Relaxed structures from a DFT study of interstitial O in Y2O3 (Ia-3)

They can include metastable forms, forms that only their symmetry keeps from distorting, and reference structures, such as a clean host or a free molecule. Many lattices were held, and may come from another functional. Learned potentials proposed many of the starting structures, and made any amorphous part.

A supercell with the defect (97 O and 64 Y atoms), relaxed in r2SCAN:
161
Lattice="0 -10.6089 -10.6089 -10.6089 10.6089 0 10.6089 0 -10.6089" pbc="T T T"
O 6.802 -6.677 -20.172
O 9.573 -9.113 -19.834
O 1.373 -1.079 -19.694
Y 7.618 -5.307 -18.563
Y -2.306 0 -18.568
Y 5.325 -2.665 -18.201
Y 0.01 2.658 -18.223
O 9.238 -6.344 -17.407
O 3.931 -4.271 -17.41
O 1.362 1.031 -17.371
O 6.355 -6.796 -17.293
O 1.041 -3.818 -17.301
O -1.046 -1.496 -17.295
O 6.81 -3.93 -16.954
O -1.495 1.382 -16.96
O 3.84 -1.424 -16.894
Y 7.959 -7.61 -15.914
Y 5.312 -5.314 -15.912
Y 2.643 -3.023 -15.905
Y -2.659 -2.32 -15.93
Y -0.019 0.004 -15.901
Y 2.659 2.305 -15.905
O 3.815 -6.679 -14.895
O -1.501 -3.933 -14.882
O 9.129 -3.926 -14.863
O 1.492 -1.379 -14.883
O -3.809 1.379 -14.889
O -4.263 -1.498 -14.556
O 4.268 -3.807 -14.542
O 6.37 -1.496 -14.524
O 1.044 1.493 -14.528
O -1.038 3.811 -14.535
O 3.936 -9.561 -14.418
O 6.687 -6.352 -14.416
O 1.362 -4.257 -14.441
O -1.378 -1.058 -14.434
O 3.933 1.043 -14.409
Y 5.304 -7.957 -13.585
Y -0.005 -2.654 -13.616
Y -2.318 -5.311 -13.279
Y 3.004 -5.274 -13.292
Y -2.978 0.005 -13.296
Y 2.307 -0.002 -13.263
Y -2.304 5.306 -13.26
Y 7.625 0 -13.249
Y -0.017 -7.957 -12.934
Y -5.297 -2.681 -12.95
Y 5.308 -2.641 -12.916
Y 0.002 2.651 -12.914
O 4.262 -6.693 -12.064
O 1.34 -6.298 -12.146
O -3.931 -4.28 -12.107
O 6.692 -4.244 -12.112
O -6.648 -1.076 -12.092
O 3.928 -1.031 -12.103
O -1.366 1.038 -12.111
O 1.378 4.258 -12.102
O -1.057 -3.807 -12.004
O 1.037 -1.495 -11.995
O -4.208 1.458 -12.013
O 6.356 1.499 -11.983
O 4.262 3.809 -11.985
O -1.032 6.799 -11.984
O 1.483 -9.192 -11.661
O -1.507 -6.679 -11.664
O 3.806 -3.899 -11.662
O -3.755 -1.417 -11.708
O 6.798 -1.37 -11.646
O 1.495 1.374 -11.648
O -1.498 3.922 -11.649
Y 2.585 -7.481 -10.684
Y -0.028 -5.28 -10.617
Y 5.3 -5.293 -10.628
Y -2.64 -3.015 -10.616
Y -7.946 -2.31 -10.598
Y 2.649 -2.299 -10.613
Y -5.175 -0.132 -10.626
Y -10.584 0.019 -10.59
Y -0.007 -0.001 -10.613
Y 5.305 0.005 -10.608
Y -2.662 2.303 -10.61
Y 7.962 2.31 -10.605
Y 2.653 2.991 -10.609
Y 0 5.298 -10.609
Y 5.303 5.3 -10.608
Y -2.649 7.619 -10.613
O -6.31 1.761 -10.383
O 1.478 -3.909 -9.575
O -1.508 -1.379 -9.564
O 3.814 1.38 -9.565
O -3.829 3.918 -9.579
O 1.497 6.673 -9.571
O -1.486 9.237 -9.572
O -7.239 1.496 -9.26
O 0.991 -6.745 -9.233
O -4.267 -3.799 -9.235
O -6.351 -1.452 -9.194
O 4.257 -1.489 -9.234
O -1.053 1.491 -9.231
O 1.045 3.804 -9.232
O -4.258 6.805 -9.24
O -1.385 -4.252 -9.116
O 1.37 -1.034 -9.116
O -3.939 1.011 -9.085
O 6.686 1.048 -9.114
O -6.704 4.321 -9.138
O 3.929 4.258 -9.116
O -1.386 6.337 -9.123
Y -0.002 -2.642 -8.298
Y -5.351 2.65 -8.334
Y 5.307 2.653 -8.3
Y -0.017 7.939 -8.304
Y 2.293 -5.288 -7.963
Y 2.994 0.003 -7.959
Y -3.013 5.292 -7.976
Y 2.309 5.297 -7.959
Y -2.303 -0.001 -7.94
Y -7.675 -0.12 -7.81
Y -0.002 2.647 -7.615
Y -5.309 7.955 -7.622
O -3.916 -1.054 -6.783
O 1.378 1.043 -6.797
O -1.392 4.255 -6.813
O -6.693 6.357 -6.8
O -3.928 9.561 -6.81
O 1.037 -3.801 -6.678
O -1.034 -1.491 -6.671
O -6.344 1.452 -6.659
O 4.261 1.496 -6.686
O -4.292 3.792 -6.716
O 3.808 -1.374 -6.352
O -9.106 3.924 -6.351
O 1.485 3.924 -6.35
O -3.819 6.669 -6.359
O -1.487 1.376 -6.339
Y -2.637 -2.311 -5.292
Y -5.281 0.001 -5.285
Y 0.014 0.002 -5.293
Y 5.306 0.004 -5.313
Y 2.656 2.311 -5.306
Y -2.667 2.993 -5.324
Y -10.602 5.305 -5.299
Y -5.32 5.293 -5.326
Y -0.014 5.299 -5.318
Y -7.957 7.62 -5.304
O -3.8 1.378 -4.251
O -6.801 3.922 -4.257
O 1.512 -1.368 -4.239
O 1.053 1.496 -3.923
O -1.059 3.803 -3.945
O -6.349 6.785 -3.938
O -1.364 -1.043 -3.8
O -3.935 4.261 -3.833
O -9.226 6.352 -3.807
Y 0.016 -2.645 -2.982
Y -5.301 2.653 -2.992
Y -7.614 5.3 -2.651
Y 2.335 0.019 -2.628
O -1.369 1.04 -1.481
O -9.541 9.13 -1.359
O -6.795 6.678 -1.044
